Relaxed crystal structures

FeIrO4 (P2/c), relaxed in r2SCAN:
{"group": "P2/c", "cell": {"a": 4.396, "b": 5.542, "c": 5.05, "beta": 88.65}, "sites": [["Fe", "2f", 0.5, 0.6488, 0.25], ["Ir", "2e", 0, 0.1522, 0.25], ["O", "4g", 0.2331, 0.1136, 0.5788], ["O", "4g", 0.2668, 0.3827, 0.083]]}
